Relaxed point defects in YPrSiTeO4 (Pbcm)

Each is one defect in a periodic cell, named by the atoms that it adds and removes. Nearby atoms may have rearranged, and its site needn't be the most stable one. Unless it was free, the lattice is the bulk crystal's, which may come from another functional.

O in place of one Si atom (O65Pr16Si15Te16Y16, charge -5, atomic moments summing to 0.7 μB), loosely relaxed in r2SCAN:
128
Lattice="0 7.1744 -11.4764 0 7.1744 11.4764 12.203 7.1744 0" pbc="T T T"
Te 3.641 10.047 -8.657
Pr 6.76 10.902 -8.665
Te 8.622 13.549 -8.643
Pr 11.52 14.596 -8.626
O 0.316 9.14 -7.042
O 6.466 9.071 -6.965
O 11.816 12.634 -6.994
O 5.752 12.671 -7.01
O 1.735 11.316 -6.07
O 10.533 14.911 -6.08
O 4.41 7.722 -6.011
O 7.784 11.32 -6.018
Y 2.367 8.984 -5.817
Si 11.49 16.193 -5.759
Si 0.68 5.392 -5.728
Si 5.398 8.981 -5.727
Y 8.462 9.013 -5.725
Y 3.75 12.618 -5.722
Si 6.806 12.606 -5.734
Y 9.818 12.598 -5.708
O 7.83 13.858 -5.547
O 1.631 6.672 -5.353
O 10.481 10.248 -5.411
O 4.42 10.253 -5.424
O 0.356 8.953 -4.497
O 5.758 12.531 -4.46
O 11.837 12.47 -4.454
O 6.444 8.889 -4.442
Te 2.501 4.496 -2.894
Pr 0.619 7.023 -2.903
Pr 6.753 6.99 -2.858
Te 3.57 8.011 -2.889
Te 9.673 8.01 -2.879
Pr 5.477 10.551 -2.912
Te 2.556 11.61 -2.892
Te 8.635 11.624 -2.892
Te 9.684 15.086 -2.898
Pr 11.537 17.74 -2.872
Pr 11.578 10.575 -2.83
Pr 6.386 14.235 -2.5
O 6.815 16.231 -1.548
O 0.323 1.694 -1.343
O 5.792 5.418 -1.255
O 0.306 8.938 -1.277
O 6.463 8.885 -1.275
O 11.85 12.544 -1.29
O 11.868 19.644 -1.297
O 5.947 12.102 -1.228
O 4.673 14.301 -0.884
O 4.31 3.22 -0.525
O 1.712 13.798 -0.411
O 1.647 6.746 -0.34
O 7.834 6.686 -0.291
O 4.367 10.155 -0.349
O 10.582 10.254 -0.316
O 7.77 13.761 -0.279
O 10.487 17.463 -0.323
Y 9.858 12.643 -0.059
Y 3.21 15.744 -0.135
Y 3.713 5.182 0.046
Si 6.815 5.445 0.032
Si 0.682 5.484 -0.004
Y 2.362 8.937 0.013
Si 5.405 8.949 -0.004
Y 8.539 8.991 0.016
Si 11.587 8.978 -0.011
Si 6.905 12.416 0.046
Y 3.868 12.5 -0.013
Si 0.735 12.568 -0.032
Y 8.208 16.149 0.048
Si 11.441 16.185 -0.005
Y 9.849 19.72 -0.003
O 10.536 7.732 0.291
O 1.676 11.293 0.347
O 10.475 14.916 0.328
O 7.79 18.517 0.315
O 1.625 4.238 0.387
O 4.442 7.685 0.351
O 7.992 11.249 0.37
O 11.881 19.854 1.25
O 0.308 1.879 1.331
O 5.779 5.485 1.311
O 0.303 9.08 1.272
O 6.451 9.089 1.276
O 5.883 12.498 1.319
O 11.819 12.73 1.265
O 3.772 14.235 1.392
O 6.728 16.121 1.614
Pr 0.677 3.803 2.736
Te 3.579 10.067 2.784
Pr 0.632 11.022 2.834
Pr 5.567 14.572 2.799
Te 2.483 6.478 2.865
Pr 5.445 7.392 2.864
Te 9.689 9.961 2.908
Pr 6.787 10.953 2.949
Te 8.68 13.512 2.919
Pr 11.532 14.59 2.858
Te 9.744 17.211 2.904
Te 2.349 13.716 3.19
O 0.302 9.099 4.437
O 6.454 9.063 4.449
O 11.867 12.625 4.432
O 5.779 12.646 4.49
O 4.405 7.761 5.301
O 1.674 11.312 5.416
O 10.508 14.898 5.417
O 7.797 11.3 5.454
Y 2.344 9.002 5.582
Si 0.717 5.385 5.702
Si 5.375 9.023 5.717
Y 9.85 12.562 5.732
Si 11.478 16.176 5.734
Y 8.426 8.949 5.846
Y 3.755 12.562 5.828
Si 6.811 12.567 5.773
O 4.384 10.305 5.88
O 1.676 6.669 5.997
O 10.485 10.255 6.077
O 7.804 13.836 6.061
O 0.322 8.916 6.993
O 6.387 8.917 6.997
O 11.882 12.478 6.989
O 5.778 12.494 7.055
Te 3.448 8.167 8.257
Pr 0.657 7.008 8.623
Te 8.674 11.642 8.578
Pr 5.512 10.546 8.893

Te in place of one Pr atom (O64Pr15Si16Te17Y16, charge +1), loosely relaxed in r2SCAN:
128
Lattice="0 7.1744 -11.4764 0 7.1744 11.4764 12.203 7.1744 0" pbc="T T T"
Te 3.621 10.284 -8.613
Pr 6.826 10.979 -8.598
Te 8.636 13.574 -8.611
Pr 11.518 14.567 -8.608
O 11.927 12.654 -7.063
O 0.351 9.047 -7.013
O 6.45 9.179 -7.012
O 5.793 12.655 -7.007
O 4.377 7.782 -6.183
O 7.845 11.32 -6.06
O 10.519 14.872 -6.076
O 1.696 11.289 -6.038
Si 0.734 5.389 -5.756
Y 8.457 8.94 -5.78
Si 5.406 9.008 -5.77
Y 3.771 12.611 -5.665
Si 6.841 12.568 -5.736
Y 9.851 12.556 -5.738
Si 11.496 16.135 -5.739
Y 2.35 9.059 -5.623
O 1.714 6.654 -5.428
O 4.405 10.248 -5.381
O 10.517 10.22 -5.429
O 7.819 13.839 -5.417
O 0.334 8.882 -4.453
O 6.431 8.86 -4.481
O 5.794 12.477 -4.457
O 11.88 12.466 -4.49
Te 2.5 4.313 -2.865
Pr 0.629 6.954 -2.879
Pr 6.79 6.967 -2.874
Te 3.605 7.89 -2.916
Te 9.705 7.957 -2.871
Pr 5.478 10.537 -2.902
Pr 11.532 10.556 -2.88
Te 2.504 11.494 -2.881
Te 8.631 11.542 -2.896
Pr 6.792 14.139 -2.867
Te 9.704 15.133 -2.873
Pr 11.536 17.73 -2.863
O 5.778 12.449 -1.36
O 0.332 1.707 -1.287
O 5.794 5.296 -1.287
O 0.339 8.872 -1.287
O 6.436 8.89 -1.288
O 11.867 12.48 -1.28
O 6.439 16.049 -1.264
O 11.883 19.647 -1.255
O 4.397 3.074 -0.359
O 4.374 10.209 -0.351
O 1.707 6.647 -0.302
O 7.815 6.662 -0.326
O 10.514 10.23 -0.317
O 1.725 13.824 -0.305
O 7.768 13.8 -0.34
O 10.521 17.396 -0.314
Y 2.333 1.901 -0.119
Y 3.772 5.442 -0.082
Y 2.355 8.983 -0.053
Y 3.764 12.511 -0.091
Si 0.709 5.384 -0.004
Si 6.842 5.388 -0.007
Si 5.385 8.965 -0.014
Y 8.457 8.986 -0.004
Si 11.49 8.961 -0.002
Si 6.798 12.51 -0.045
Si 0.734 12.565 0.014
Y 9.816 12.554 -0.001
Y 8.47 16.12 0.035
Si 11.495 16.122 -0.005
Si 5.422 16.209 0.02
Y 9.851 19.735 -0.009
O 1.692 4.113 0.295
O 4.397 7.695 0.282
O 10.514 7.699 0.334
O 1.719 11.295 0.334
O 7.83 11.276 0.255
O 10.5 14.866 0.319
O 7.851 18.491 0.311
O 4.416 14.966 0.499
O 5.688 12.478 1.158
O 0.347 1.874 1.271
O 5.795 5.472 1.265
O 0.342 9.011 1.273
O 6.412 9.069 1.273
O 11.874 12.634 1.281
O 6.456 16.367 1.271
O 11.923 19.829 1.317
Te 4.876 14.875 2.783
Pr 0.507 3.753 2.871
Te 2.664 6.113 2.866
Pr 5.519 7.365 2.863
Te 3.475 9.787 2.869
Te 9.619 9.988 2.866
Pr 0.607 10.893 2.865
Pr 6.638 11.059 2.87
Te 2.561 13.535 2.872
Te 8.571 13.596 2.862
Pr 11.505 14.517 2.87
Te 9.729 17.162 2.867
O 0.343 9.016 4.463
O 6.41 9.064 4.461
O 11.877 12.636 4.455
O 5.693 12.49 4.565
O 1.727 11.303 5.397
O 10.503 14.865 5.411
O 4.389 7.699 5.465
O 7.827 11.278 5.472
Si 0.713 5.384 5.741
Y 8.46 8.986 5.737
Y 9.818 12.554 5.734
Si 11.493 16.123 5.739
Y 2.358 8.999 5.792
Si 5.385 8.965 5.75
Si 6.8 12.518 5.77
Y 3.773 12.56 5.814
O 1.707 6.649 6.046
O 10.518 10.229 6.049
O 4.383 10.215 6.094
O 7.778 13.8 6.067
O 0.339 8.876 7.021
O 6.439 8.886 7.022
O 11.869 12.479 7.016
O 5.78 12.463 7.086
Pr 0.634 6.955 8.607
Pr 5.477 10.543 8.613
Te 8.633 11.542 8.622
Te 3.615 7.886 8.684

Te in place of one Pr atom (O64Pr15Si16Te17Y16, charge +3), loosely relaxed in r2SCAN:
128
Lattice="0 7.1744 -11.4764 0 7.1744 11.4764 12.203 7.1744 0" pbc="T T T"
Te 3.617 10.316 -8.61
Pr 6.849 11.008 -8.597
Te 8.689 13.744 -8.609
Pr 11.637 14.541 -8.609
O 11.914 12.652 -7.076
O 0.329 9.085 -7.04
O 6.468 9.222 -6.995
O 5.806 12.68 -7.021
O 4.382 7.801 -6.207
O 7.887 11.386 -6.108
O 10.515 14.913 -6.095
O 1.725 11.283 -6.015
Si 0.732 5.386 -5.771
Si 5.411 9.023 -5.772
Y 8.453 9.034 -5.688
Y 3.774 12.616 -5.654
Si 6.85 12.602 -5.748
Y 9.854 12.65 -5.699
Si 11.489 16.172 -5.747
Y 2.359 9.081 -5.616
O 1.704 6.661 -5.457
O 10.529 10.219 -5.448
O 4.408 10.258 -5.371
O 7.809 13.879 -5.4
O 0.33 8.907 -4.466
O 6.426 8.865 -4.47
O 5.805 12.48 -4.47
O 11.878 12.478 -4.502
Te 2.497 4.308 -2.888
Pr 0.651 6.956 -2.905
Pr 6.772 6.968 -2.861
Te 3.612 7.879 -2.941
Te 9.718 7.91 -2.867
Pr 5.46 10.549 -2.908
Pr 11.551 10.542 -2.921
Te 2.499 11.485 -2.86
Te 8.628 11.51 -2.944
Pr 6.772 14.141 -2.879
Te 9.719 15.085 -2.87
Pr 11.56 17.717 -2.821
O 5.791 12.478 -1.364
O 0.329 1.731 -1.275
O 5.806 5.297 -1.272
O 0.324 8.848 -1.281
O 6.411 8.898 -1.308
O 11.899 12.47 -1.324
O 6.433 16.055 -1.274
O 11.88 19.66 -1.244
O 4.398 3.082 -0.371
O 4.361 10.22 -0.35
O 1.723 6.64 -0.329
O 7.805 6.704 -0.343
O 10.502 10.264 -0.3
O 1.715 13.83 -0.278
O 7.785 13.823 -0.263
O 10.535 17.396 -0.295
Y 9.841 12.625 -0.203
Y 2.342 1.919 -0.127
Y 3.776 5.445 -0.088
Y 2.343 8.989 -0.083
Y 8.424 9.052 -0.088
Y 3.761 12.536 -0.118
Y 8.465 16.22 -0.058
Si 0.734 5.372 -0.036
Si 6.851 5.423 0.006
Si 5.358 8.962 -0.033
Si 11.484 8.999 0.004
Si 6.81 12.52 -0.047
Si 0.731 12.562 0.028
Si 11.481 16.098 0.003
Si 5.426 16.224 0.021
Y 9.854 19.833 -0.049
O 7.836 11.273 0.17
O 1.721 4.108 0.271
O 4.372 7.693 0.253
O 1.701 11.286 0.344
O 10.476 14.847 0.317
O 10.51 7.742 0.355
O 7.894 18.559 0.362
O 4.42 14.983 0.521
O 5.696 12.488 1.152
O 11.907 12.619 1.248
O 0.327 1.912 1.296
O 5.809 5.497 1.28
O 0.333 8.977 1.278
O 6.371 9.066 1.259
O 6.471 16.411 1.254
O 11.91 19.828 1.33
Te 4.838 14.906 2.784
Pr 0.544 3.771 2.87
Te 2.669 6.1 2.869
Pr 5.512 7.355 2.863
Te 3.379 9.7 2.867
Te 9.367 9.92 2.867
Pr 0.526 10.858 2.864
Pr 6.35 10.999 2.873
Te 8.975 12.748 2.862
Te 2.636 13.434 2.873
Pr 11.622 14.458 2.872
Te 9.616 16.875 2.866
O 0.335 8.984 4.458
O 6.37 9.061 4.474
O 11.908 12.616 4.488
O 5.703 12.504 4.573
O 1.711 11.295 5.384
O 10.483 14.844 5.415
O 4.364 7.697 5.492
O 7.832 11.274 5.557
Si 11.481 16.1 5.731
Si 0.738 5.37 5.772
Y 2.348 9.007 5.82
Si 5.358 8.962 5.768
Y 8.427 9.047 5.821
Si 6.814 12.529 5.773
Y 3.772 12.593 5.842
Y 9.845 12.62 5.931
O 10.503 10.261 6.031
O 7.799 13.824 5.99
O 1.721 6.642 6.071
O 4.372 10.227 6.092
O 0.326 8.853 7.016
O 6.414 8.894 7.042
O 5.795 12.492 7.091
O 11.9 12.467 7.058
Pr 0.657 6.954 8.63
Pr 5.46 10.554 8.617
Te 3.623 7.881 8.703
Te 8.628 11.501 8.674

Te in place of one Pr atom (O64Pr15Si16Te17Y16, charge -1), loosely relaxed in r2SCAN:
128
Lattice="0 7.1744 -11.4764 0 7.1744 11.4764 12.203 7.1744 0" pbc="T T T"
Te 3.648 9.967 -8.613
Pr 6.764 10.891 -8.612
Te 8.627 13.531 -8.614
Pr 11.514 14.572 -8.612
O 0.349 9.038 -7.005
O 5.781 12.61 -7.023
O 11.903 12.664 -7.045
O 6.452 9.208 -6.86
O 10.51 14.881 -6.068
O 1.702 11.274 -6.044
O 7.87 11.338 -6.04
Si 6.832 12.563 -5.751
Si 0.723 5.397 -5.744
O 4.326 7.742 -5.679
Y 8.433 8.978 -5.725
Y 3.76 12.598 -5.681
Y 9.846 12.569 -5.74
Si 11.499 16.139 -5.734
Y 2.377 9.018 -5.553
Si 5.385 8.979 -5.647
O 1.694 6.662 -5.393
O 10.514 10.23 -5.434
O 7.794 13.852 -5.441
O 4.395 10.263 -5.33
O 5.79 12.48 -4.467
O 11.865 12.477 -4.478
O 0.32 8.882 -4.435
O 6.445 8.905 -4.363
Te 2.496 4.366 -2.873
Pr 0.633 6.964 -2.853
Te 9.689 7.968 -2.871
Pr 5.444 10.559 -2.857
Pr 11.538 10.563 -2.891
Te 2.496 11.537 -2.875
Te 8.642 11.577 -2.898
Pr 6.757 14.159 -2.9
Te 9.689 15.146 -2.88
Pr 11.542 17.735 -2.859
Pr 6.757 6.986 -2.848
Te 3.545 7.954 -2.728
O 5.784 12.47 -1.375
O 6.444 16.079 -1.384
O 0.317 1.708 -1.314
O 5.789 5.304 -1.283
O 0.329 8.883 -1.276
O 6.439 8.906 -1.262
O 11.87 12.471 -1.275
O 11.864 19.651 -1.271
O 4.393 3.087 -0.416
O 1.695 13.835 -0.357
O 1.688 6.642 -0.275
O 7.793 6.676 -0.31
O 4.387 10.227 -0.323
O 10.516 10.231 -0.326
O 7.771 13.809 -0.344
O 10.512 17.404 -0.315
Y 2.377 1.843 -0.198
Y 3.761 5.423 -0.068
Si 6.811 12.509 -0.065
O 4.325 14.915 -0.066
Si 5.384 16.153 -0.099
Si 0.71 5.365 0.007
Si 6.831 5.387 0.001
Y 2.359 9 -0.014
Si 5.393 8.985 0.017
Y 8.462 8.99 0.01
Si 11.497 8.964 -0.014
Si 0.723 12.571 -0.005
Y 3.78 12.611 -0.047
Y 9.829 12.564 -0.004
Si 11.485 16.132 0.002
Y 8.432 16.153 -0.024
Y 9.846 19.743 -0.009
O 7.864 11.282 0.213
O 1.701 4.099 0.296
O 10.507 7.706 0.319
O 1.701 11.304 0.32
O 10.502 14.866 0.312
O 7.87 18.512 0.289
O 4.431 7.703 0.357
O 5.72 12.405 1.14
O 6.452 16.383 1.114
O 0.348 1.863 1.255
O 5.781 5.434 1.274
O 0.329 9.029 1.283
O 6.439 9.083 1.292
O 11.87 12.608 1.289
O 11.904 19.839 1.296
Pr 0.591 3.724 2.865
Te 2.622 6.146 2.865
Pr 5.478 7.365 2.863
Te 3.507 9.866 2.863
Te 9.65 9.99 2.864
Pr 0.619 10.923 2.864
Pr 6.672 11.035 2.864
Te 2.502 13.549 2.862
Te 8.573 13.585 2.863
Pr 11.518 14.516 2.865
Te 4.942 14.68 2.865
Te 9.701 17.125 2.863
O 0.331 9.03 4.445
O 6.439 9.082 4.436
O 11.87 12.608 4.439
O 5.72 12.405 4.588
O 4.431 7.704 5.369
O 1.703 11.304 5.407
O 10.504 14.866 5.415
O 7.864 11.281 5.513
Si 0.71 5.365 5.721
Y 2.361 9 5.742
Si 5.393 8.984 5.711
Y 8.463 8.99 5.72
Y 9.828 12.564 5.732
Si 11.487 16.132 5.725
Si 6.812 12.509 5.793
Y 3.779 12.612 5.773
O 1.686 6.642 6.003
O 4.39 10.229 6.052
O 10.517 10.23 6.054
O 7.77 13.81 6.073
O 0.331 8.884 7.004
O 6.44 8.905 6.99
O 11.869 12.47 7.003
O 5.784 12.47 7.102
Te 3.542 7.959 8.461
Pr 0.639 6.962 8.579
Pr 5.446 10.558 8.586
Te 8.645 11.572 8.627

Te in place of one Pr atom (O64Pr15Si16Te17Y16, charge -3), loosely relaxed in r2SCAN:
128
Lattice="0 7.1744 -11.4764 0 7.1744 11.4764 12.203 7.1744 0" pbc="T T T"
Te 3.499 9.956 -8.612
Pr 6.638 10.838 -8.612
Te 8.602 13.507 -8.611
Pr 11.651 14.502 -8.613
O 0.275 9.085 -7.031
O 5.744 12.621 -7.018
O 11.877 12.682 -7.008
O 6.312 9.345 -6.837
O 1.687 11.288 -6.011
O 7.843 11.348 -6.022
O 10.48 14.883 -6.01
O 4.311 7.715 -5.856
Y 2.333 8.953 -5.769
Y 8.361 8.984 -5.828
Y 9.833 12.539 -5.796
Si 0.713 5.399 -5.737
Si 5.295 8.987 -5.657
Y 3.717 12.524 -5.743
Si 6.801 12.567 -5.748
Si 11.454 16.162 -5.739
O 1.657 6.683 -5.407
O 10.501 10.242 -5.402
O 7.752 13.859 -5.426
O 4.282 10.237 -5.294
O 0.302 8.919 -4.464
O 5.75 12.463 -4.473
O 11.857 12.472 -4.472
O 6.369 8.868 -4.383
Te 2.492 4.417 -2.94
Pr 0.643 6.991 -2.91
Pr 6.71 6.977 -2.862
Te 9.661 7.965 -2.927
Pr 5.394 10.565 -2.86
Pr 11.548 10.555 -2.926
Te 8.622 11.569 -2.931
Pr 6.71 14.152 -2.886
Te 3.528 8.001 -2.794
Te 2.492 11.592 -2.808
Te 9.664 15.135 -2.818
Pr 11.548 17.731 -2.823
O 5.767 12.479 -1.359
O 6.369 16.042 -1.366
O 0.303 1.744 -1.285
O 5.75 5.287 -1.275
O 0.302 8.863 -1.269
O 6.392 8.89 -1.29
O 11.879 12.479 -1.341
O 11.857 19.646 -1.276
O 4.281 3.06 -0.455
O 1.708 6.64 -0.358
O 7.752 6.684 -0.323
O 4.365 10.222 -0.319
O 10.468 10.255 -0.307
O 7.788 13.782 -0.321
O 1.659 13.857 -0.342
O 10.501 17.416 -0.347
Y 9.843 12.612 -0.196
Y 8.417 8.991 -0.067
Si 6.808 12.493 -0.064
Si 5.295 16.161 -0.092
Y 2.334 1.776 0.023
Y 3.718 5.348 -0.004
Si 0.715 5.385 -0.047
Si 6.802 5.392 0
Y 2.338 8.961 0.002
Si 5.351 8.962 -0.004
Si 11.454 8.988 -0.01
Si 0.714 12.573 -0.011
Si 11.461 16.151 0.014
Y 9.834 19.713 0.048
Y 3.773 12.627 0.083
O 4.312 14.888 0.107
Y 8.361 16.16 0.08
O 7.836 11.241 0.155
O 1.688 4.114 0.262
O 4.383 7.688 0.329
O 10.48 7.708 0.261
O 1.692 11.317 0.342
O 7.843 18.521 0.274
O 10.464 14.901 0.375
O 6.312 16.52 1.089
O 5.751 12.455 1.166
O 11.886 12.669 1.211
O 0.275 1.91 1.282
O 5.745 5.446 1.27
O 0.32 9.061 1.273
O 6.392 9.053 1.266
O 11.878 19.857 1.26
Pr 0.621 3.849 2.864
Te 2.462 6.425 2.864
Pr 5.44 7.35 2.864
Te 9.445 9.535 2.865
Te 3.529 9.915 2.865
Pr 0.699 11.03 2.864
Pr 6.537 11.006 2.864
Te 9.249 12.419 2.862
Te 2.604 13.619 2.863
Pr 11.395 14.633 2.864
Te 7.872 14.819 2.863
Te 9.844 17.512 2.863
O 0.319 9.062 4.455
O 6.393 9.053 4.461
O 11.885 12.667 4.516
O 5.749 12.455 4.562
O 4.383 7.688 5.398
O 1.692 11.317 5.386
O 10.464 14.901 5.354
O 7.836 11.242 5.57
Y 3.772 12.629 5.645
Y 2.338 8.962 5.725
Si 5.351 8.962 5.732
Si 11.461 16.151 5.715
Si 0.714 5.384 5.774
Y 8.418 8.99 5.794
Si 6.807 12.493 5.792
Y 9.842 12.607 5.921
O 4.366 10.222 6.048
O 10.467 10.254 6.035
O 7.788 13.782 6.049
O 1.705 6.641 6.085
O 0.302 8.863 6.997
O 6.393 8.889 7.018
O 5.766 12.478 7.086
O 11.878 12.477 7.068
Te 3.53 7.989 8.52
Pr 0.638 6.989 8.637
Pr 5.397 10.565 8.587
Te 8.619 11.565 8.656

Te in place of one Pr atom (O64Pr15Si16Te17Y16, charge -5), loosely relaxed in r2SCAN:
128
Lattice="0 7.1744 -11.4764 0 7.1744 11.4764 12.203 7.1744 0" pbc="T T T"
Te 2.126 6.653 -8.613
Te 3.563 9.951 -8.613
Pr 6.662 10.785 -8.609
Te 8.545 13.521 -8.611
Pr 11.395 14.592 -8.61
O 5.741 12.61 -7.063
O 0.318 9.096 -7.023
O 11.771 12.645 -6.971
O 6.47 9.16 -6.856
O 1.714 11.307 -6.065
O 7.828 11.335 -6.078
O 10.495 14.923 -6.075
O 4.319 7.712 -5.771
Y 3.744 12.547 -5.771
Si 6.799 12.563 -5.797
Si 0.686 5.41 -5.742
Y 2.374 8.944 -5.731
Si 5.378 8.939 -5.682
Y 8.421 8.942 -5.722
Y 9.821 12.545 -5.748
Si 11.507 16.167 -5.739
O 7.741 13.864 -5.471
O 1.625 6.691 -5.395
O 4.392 10.228 -5.368
O 10.495 10.234 -5.434
O 0.343 8.889 -4.46
O 5.755 12.472 -4.521
O 6.415 8.853 -4.372
O 11.861 12.468 -4.447
Te 8.694 11.612 -3.024
Pr 6.762 14.173 -2.981
Te 2.479 4.382 -2.882
Pr 0.661 6.978 -2.899
Pr 5.387 10.561 -2.9
Pr 11.572 10.581 -2.856
Te 2.478 11.557 -2.861
Te 9.686 15.181 -2.905
Pr 11.572 17.753 -2.887
Pr 6.76 6.999 -2.76
Te 3.553 7.966 -2.755
Te 9.685 8.006 -2.84
O 5.932 12.448 -1.602
O 6.416 16.028 -1.371
O 0.343 1.713 -1.285
O 0.328 8.902 -1.286
O 6.43 8.952 -1.256
O 11.89 12.513 -1.274
O 11.861 19.642 -1.298
O 5.754 5.296 -1.222
O 4.39 3.051 -0.375
O 10.563 10.267 -0.351
O 7.832 13.756 -0.385
O 1.723 6.665 -0.293
O 7.741 6.689 -0.274
O 4.32 10.194 -0.346
Si 6.937 12.379 -0.304
O 1.626 13.864 -0.349
O 10.495 17.409 -0.308
Si 5.378 16.113 -0.062
Y 2.375 1.764 -0.01
Si 0.74 5.401 -0.003
Y 3.744 5.369 0.031
Y 2.366 9.025 -0.021
Si 5.381 9.016 0.023
Si 11.507 8.992 -0.006
O 8.069 11.223 -0.032
Si 0.687 12.583 -0.002
Y 9.894 12.572 0.011
O 4.321 14.884 0.028
Y 8.421 16.117 -0.021
Si 11.487 16.154 -0.005
Y 9.822 19.72 0.002
Si 6.8 5.387 0.053
Y 8.466 8.994 0.053
O 1.714 4.132 0.321
O 10.495 7.748 0.329
O 10.509 14.882 0.289
O 7.831 18.508 0.332
O 4.448 7.714 0.389
O 1.658 11.337 0.398
Y 3.804 12.687 0.529
O 5.875 12.015 0.819
O 6.471 16.336 1.112
O 11.771 19.818 1.226
O 0.317 1.92 1.278
O 5.743 5.433 1.319
O 0.328 9.066 1.267
O 6.439 9.118 1.287
O 11.913 12.657 1.279
Pr 0.687 3.8 2.866
Te 2.542 6.425 2.869
Pr 5.484 7.429 2.867
Te 3.533 10.049 2.868
Te 9.621 10.049 2.865
Pr 0.595 11.047 2.867
Pr 6.635 11.197 2.869
Te 8.726 13.542 2.866
Te 5.26 13.899 2.865
Pr 11.588 14.566 2.868
Te 9.676 17.143 2.869
O 6.439 9.118 4.448
O 0.329 9.068 4.467
O 11.912 12.655 4.455
O 5.87 12.018 4.917
Y 3.801 12.692 5.203
O 4.448 7.714 5.346
O 1.658 11.339 5.334
O 10.512 14.882 5.444
Si 0.74 5.4 5.736
Si 5.382 9.015 5.712
Y 8.467 8.994 5.682
Y 9.893 12.572 5.723
Si 11.488 16.155 5.739
Y 2.366 9.027 5.756
O 8.067 11.224 5.761
O 1.72 6.666 6.029
Si 6.936 12.38 6.038
O 4.321 10.193 6.083
O 10.562 10.267 6.083
O 7.83 13.758 6.118
O 0.328 8.903 7.02
O 6.431 8.951 6.991
O 11.889 12.51 7.007
O 5.934 12.448 7.338
Te 3.556 7.965 8.49
Pr 0.662 6.977 8.63
Pr 5.387 10.561 8.632
Te 8.695 11.615 8.754

Te in place of one Pr atom (O64Pr15Si16Te17Y16, charge +2, atomic moments summing to 0.6 μB), loosely relaxed in r2SCAN:
128
Lattice="0 7.1744 -11.4764 0 7.1744 11.4764 12.203 7.1744 0" pbc="T T T"
Te 3.621 10.291 -8.611
Pr 6.835 10.973 -8.595
Te 8.658 13.599 -8.611
Pr 11.543 14.566 -8.608
O 11.919 12.657 -7.072
O 0.336 9.066 -7.025
O 6.467 9.183 -6.991
O 5.796 12.656 -7.013
O 4.377 7.784 -6.184
O 7.863 11.343 -6.069
O 10.508 14.902 -6.095
O 1.712 11.283 -6.023
Si 0.73 5.39 -5.764
Si 5.409 9.006 -5.765
Y 8.454 9.004 -5.697
Y 3.775 12.611 -5.657
Si 6.843 12.579 -5.742
Y 9.851 12.609 -5.713
Si 11.492 16.156 -5.738
Y 2.354 9.061 -5.623
O 1.711 6.657 -5.442
O 4.406 10.247 -5.378
O 10.526 10.225 -5.44
O 7.81 13.856 -5.416
O 0.333 8.889 -4.457
O 6.423 8.861 -4.462
O 5.799 12.475 -4.46
O 11.877 12.477 -4.495
Te 2.5 4.312 -2.879
Pr 0.646 6.955 -2.892
Pr 6.779 6.967 -2.861
Te 3.604 7.892 -2.921
Te 9.712 7.935 -2.858
Pr 5.463 10.538 -2.901
Pr 11.545 10.548 -2.899
Te 2.502 11.485 -2.868
Te 8.629 11.525 -2.919
Pr 6.781 14.139 -2.879
Te 9.712 15.112 -2.882
Pr 11.549 17.722 -2.845
O 5.779 12.462 -1.363
O 0.33 1.713 -1.282
O 5.798 5.292 -1.282
O 0.335 8.863 -1.287
O 6.427 8.896 -1.293
O 11.885 12.477 -1.305
O 6.431 16.053 -1.282
O 11.881 19.659 -1.251
O 4.395 3.071 -0.364
O 1.715 6.643 -0.309
O 7.805 6.68 -0.327
O 4.369 10.212 -0.346
O 10.511 10.249 -0.324
O 1.724 13.825 -0.291
O 7.773 13.816 -0.312
O 10.532 17.402 -0.303
Y 2.333 1.905 -0.12
Y 3.775 5.442 -0.089
Y 2.35 8.986 -0.067
Y 3.761 12.515 -0.101
Y 9.834 12.597 -0.106
Y 8.469 16.19 -0.052
Si 0.721 5.376 -0.021
Si 6.843 5.399 0
Si 5.376 8.964 -0.019
Y 8.442 9.027 -0.032
Si 11.486 8.982 -0.003
Si 6.8 12.519 -0.049
Si 0.73 12.567 0.022
Si 11.49 16.112 -0.005
Si 5.427 16.212 0.013
Y 9.85 19.79 -0.037
O 7.832 11.281 0.214
O 1.706 4.108 0.28
O 4.391 7.693 0.275
O 1.706 11.292 0.34
O 10.488 14.859 0.297
O 7.87 18.516 0.322
O 10.503 7.73 0.355
O 4.423 14.968 0.512
O 5.692 12.486 1.157
O 0.333 1.892 1.281
O 5.797 5.472 1.272
O 0.339 8.995 1.273
O 6.399 9.068 1.271
O 11.887 12.624 1.263
O 6.472 16.372 1.252
O 11.914 19.833 1.325
Te 4.841 14.874 2.77
Pr 0.521 3.752 2.87
Te 2.671 6.095 2.869
Pr 5.524 7.355 2.863
Te 3.43 9.747 2.867
Te 9.537 10.047 2.868
Pr 0.564 10.875 2.864
Pr 6.505 11.017 2.873
Te 8.772 13.243 2.862
Te 2.589 13.503 2.876
Pr 11.6 14.486 2.872
Te 9.653 16.958 2.868
O 0.341 9.002 4.463
O 6.398 9.062 4.463
O 11.891 12.622 4.474
O 5.698 12.502 4.565
O 1.716 11.301 5.388
O 10.494 14.856 5.433
O 4.383 7.697 5.472
O 7.827 11.283 5.513
Si 11.489 16.113 5.739
Si 0.726 5.374 5.758
Y 2.355 9.005 5.805
Si 5.377 8.963 5.754
Y 8.445 9.025 5.766
Si 6.803 12.53 5.773
Y 3.772 12.577 5.823
Y 9.837 12.593 5.836
O 7.786 13.816 6.039
O 1.715 6.644 6.054
O 4.381 10.219 6.088
O 10.514 10.247 6.057
O 0.335 8.868 7.021
O 6.431 8.891 7.027
O 11.886 12.473 7.04
O 5.782 12.479 7.089
Pr 0.649 6.955 8.617
Pr 5.463 10.547 8.607
Te 8.631 11.524 8.646
Te 3.617 7.888 8.694
